Relaxed surfaces of GaIn3S6 (I41/amd)

Miller indices refer to the conventional cell with roughly a = 7.5 Å, c = 31.7 Å. A slab's termination, or an adsorbate's site, needn't be the most stable one. Unless it was free, the lattice is the bulk crystal's, which may come from another functional.

A (001) slab (4 Ga, 12 In and 24 S atoms), relaxed in r2SCAN:
40
Lattice="7.5274 0 0 0 7.5274 0 0 0 27.8975" pbc="T T F"
S 1.805 1.882 7.028
S 5.722 1.882 7.028
S 1.721 5.646 7.385
S 5.806 5.646 7.385
In 0 0.051 7.549
In 0 3.713 7.549
Ga 3.764 1.882 8.341
S 3.764 0.07 9.831
S 3.764 3.694 9.831
In 1.949 5.646 9.882
In 5.579 5.646 9.882
S 0 0.019 10.093
S 0 3.745 10.093
Ga 0 1.882 11.424
S 1.962 5.646 12.395
S 5.565 5.646 12.395
In 3.764 3.863 12.52
In 3.764 7.428 12.52
S 1.952 1.882 12.706
S 5.575 1.882 12.706
S 3.764 0.07 15.192
S 3.764 3.694 15.192
In 1.782 1.882 15.377
In 5.745 1.882 15.377
S 0 0.08 15.502
S 0 3.684 15.502
Ga 3.764 5.646 16.474
S 1.901 5.646 17.805
S 5.627 5.646 17.805
In 0 0.067 18.015
In 0 3.697 18.015
S 1.952 1.882 18.067
S 5.576 1.882 18.067
Ga 3.764 1.882 19.557
In 1.933 5.646 20.348
In 5.595 5.646 20.348
S 0 3.925 20.512
S 0 7.366 20.512
S 3.764 3.84 20.869
S 3.764 7.451 20.869

A (001) slab (4 Ga, 12 In and 24 S atoms), relaxed in r2SCAN:
40
Lattice="7.5274 0 0 0 7.5274 0 0 0 30.4088" pbc="T T F"
S 7.253 0.134 7.13
S 7.253 3.63 7.13
Ga 7.519 1.882 8.422
In 7.403 5.646 8.428
S 2.465 5.646 8.84
S 1.921 1.882 9.85
S 5.43 1.882 9.919
In 3.847 3.897 9.921
In 3.847 7.394 9.921
S 5.696 5.646 10.256
S 3.55 0.049 12.493
In 1.567 1.882 12.457
S 3.55 3.715 12.493
In 5.549 1.882 12.622
S 7.344 0.07 12.696
S 7.344 3.694 12.696
Ga 3.595 5.646 13.812
In 7.422 0 15.204
S 1.78 1.882 15.198
In 7.422 3.764 15.204
S 1.78 5.646 15.211
S 5.459 5.646 15.152
S 5.459 1.882 15.257
Ga 3.595 1.882 16.596
S 7.344 3.834 17.712
S 7.344 7.457 17.712
In 5.549 5.646 17.786
S 3.55 3.813 17.916
S 3.55 7.478 17.916
In 1.567 5.646 17.952
S 5.696 1.882 20.152
In 3.847 0.133 20.488
In 3.847 3.631 20.488
S 5.43 5.646 20.49
S 1.921 5.646 20.559
S 2.465 1.882 21.569
In 7.403 1.882 21.981
Ga 7.519 5.646 21.986
S 7.253 3.897 23.279
S 7.253 7.394 23.279

A (110) slab (8 Ga, 24 In and 48 S atoms), relaxed in r2SCAN with the first 38 atoms held:
80
Lattice="10.6453 0 0 -5.3226 16.0688 0 0 0 24.9853" pbc="T T F"
S 2.697 0.055 11.127
S -0.051 2.497 11.111
In 8.054 2.607 11.092
In 5.253 5.428 11.092
S 2.712 5.537 11.111
S -0.035 7.98 11.127
S -2.617 10.796 11.118
S -0.044 13.307 11.118
In 0 0 11.162
S 5.367 2.762 11.206
S 7.94 5.273 11.206
In 2.661 8.034 11.162
S 5.358 8.089 11.197
S 2.611 10.532 11.213
In 0.07 10.641 11.232
In -2.731 13.462 11.232
S 5.373 13.571 11.213
S 2.626 16.014 11.197
Ga 6.653 9.479 12.493
Ga 1.331 14.624 12.493
In 2.661 0 13.823
S 7.94 2.762 13.779
S 5.367 5.273 13.779
In 0 8.034 13.823
S 7.949 8.089 13.788
S 0.051 10.532 13.773
In 2.591 10.641 13.753
In 5.392 13.462 13.753
S -2.712 13.571 13.773
S 0.035 16.014 13.788
S 10.61 0.055 13.858
S 2.712 2.497 13.874
In 5.253 2.607 13.893
In 8.054 5.428 13.893
S -0.051 5.537 13.874
S 2.697 7.98 13.858
S 5.279 10.796 13.867
S 2.705 13.307 13.867
S 6.026 10.09 7.506
S 2.081 13.828 7.665
S 2.669 2.82 8.307
S 0.047 4.982 8.306
S -1.964 7.568 8.252
S 2.238 7.911 8.308
S 5.21 0.423 8.351
S 8.076 2.479 8.488
S 5.249 5.719 8.483
S -0.155 10.738 8.537
In -2.661 11.009 8.536
In 2.697 16.035 8.508
S 5.274 15.989 8.495
In 0.039 2.417 8.644
Ga 0.115 8.529 8.643
S -2.537 13.468 8.572
In -0.115 14.06 8.612
In 2.563 5.349 8.678
In 6.058 8.017 8.693
Ga 3.907 1.528 9.763
Ga -1.153 6.148 9.829
Ga 9.492 1.886 15.157
Ga 3.907 6.506 15.222
In 6.057 0.018 16.293
In 2.563 2.685 16.307
In 0.039 5.617 16.341
Ga 5.438 15.575 16.343
In 5.206 10.043 16.373
S 2.785 10.636 16.413
In 2.662 13.095 16.45
S 5.169 13.365 16.448
S 5.249 2.316 16.503
S 8.076 5.554 16.497
In -2.627 8.068 16.477
S -0.05 8.115 16.49
S 5.21 7.61 16.635
S 2.237 0.125 16.679
S 8.682 0.466 16.733
S 0.046 3.053 16.679
S 2.669 5.215 16.678
S -3.242 10.275 17.32
S 0.703 14.012 17.479

A (112) slab (12 Ga, 36 In and 72 S atoms), relaxed in r2SCAN with the first 58 atoms held:
120
Lattice="10.6453 0 0 0 16.9274 0 0 0 29.5991" pbc="T T F"
S 2.617 3.318 11.447
In 10.575 3.501 11.387
S 8.034 3.598 11.44
S 2.705 11.782 11.447
In 5.392 11.964 11.387
S 7.933 12.062 11.44
S 5.287 5.913 12.223
S 0.035 14.376 12.223
S 0.035 5.994 12.324
In 7.984 5.953 12.273
In 7.984 14.417 12.273
S 5.287 14.458 12.324
S 2.617 0.125 13.1
S 7.933 8.308 13.106
S 2.705 8.589 13.1
S 8.034 16.772 13.106
In 5.392 8.406 13.159
In 10.575 16.869 13.159
S 0.044 2.509 13.889
S 5.279 10.972 13.889
In 2.731 2.62 14.046
Ga 1.331 6.906 13.991
In 2.591 11.084 14.046
Ga 3.992 15.37 13.991
S 5.272 2.73 14.062
S 0.051 11.194 14.062
In 5.323 5.116 14.8
S 8.019 5.054 14.816
S 2.626 5.179 14.783
S 7.949 13.517 14.816
In 0 13.58 14.8
S 2.697 13.643 14.783
S 5.373 7.503 15.537
S 10.595 15.967 15.537
Ga 9.315 3.327 15.608
In 7.914 7.613 15.553
Ga 6.653 11.79 15.608
In 8.054 16.077 15.553
S 10.601 7.724 15.71
S 5.367 16.188 15.71
In 5.253 1.827 16.44
In 0.07 10.291 16.44
S 7.94 1.644 16.499
S 2.712 1.925 16.493
S 8.028 10.108 16.499
S 2.611 10.388 16.493
S 10.61 4.239 17.275
In 2.661 4.28 17.326
In 2.661 12.743 17.326
S 5.358 12.703 17.275
S 5.358 4.32 17.376
S 10.61 12.784 17.376
S 2.611 6.634 18.159
In 0.07 6.732 18.212
S 8.028 6.915 18.152
S 2.712 15.098 18.159
In 5.253 15.196 18.212
S 7.94 15.379 18.152
S 5.404 7.803 7.019
S 0.566 7.796 7.071
In 3.045 8.041 7.536
S 3.013 1.356 7.876
S 8.107 10.192 7.857
S 7.764 1.879 8.023
S 2.671 10.393 8.224
In 0.099 10.081 8.306
In 5.243 1.921 8.569
S 5.324 4.403 8.75
S 10.569 12.694 8.695
Ga 6.586 8.616 8.758
S 10.444 4.404 8.918
S 5.554 12.942 8.892
In 8.056 12.421 9.03
In 7.898 4.37 9.099
Ga 8.65 0.499 9.55
In 0.055 6.839 9.465
S 2.533 15.119 9.548
S 7.992 6.911 9.604
S 7.883 15.378 9.659
S 2.714 6.725 9.775
In 5.102 15.189 9.881
In 2.667 0.718 10.264
Ga 1.274 13.447 10.486
S 10.6 0.975 10.631
Ga 4.015 4.994 10.562
S 0.065 9.106 10.602
In 2.59 9.335 10.57
S 5.294 9.413 10.633
S 5.22 0.63 10.687
S 10.542 1.139 18.912
S 5.277 0.794 18.968
S 10.616 9.284 18.966
In 7.913 9.362 19.029
S 5.387 9.59 18.997
Ga 9.338 13.702 19.037
Ga 6.596 5.249 19.113
In 7.99 1.051 19.335
In 10.424 3.508 19.718
S 8.037 11.971 19.824
S 2.56 3.318 19.94
Ga 3.327 1.27 20.049
S 2.67 11.785 19.996
S 7.855 3.578 20.051
In 5.378 11.858 20.134
In 2.576 14.327 20.5
In 2.733 6.276 20.569
S 0.231 5.754 20.707
S 5.121 14.292 20.681
Ga 1.264 10.08 20.841
S 0.001 14.293 20.849
S 5.246 6.003 20.904
In 10.566 16.776 21.03
In 5.421 8.615 21.293
S 7.994 8.304 21.375
S 2.441 16.818 21.576
S 8.336 0.413 21.723
S 2.784 8.505 21.742
In 8.368 10.655 22.064
S 5.889 10.901 22.528
S 0.082 10.893 22.58
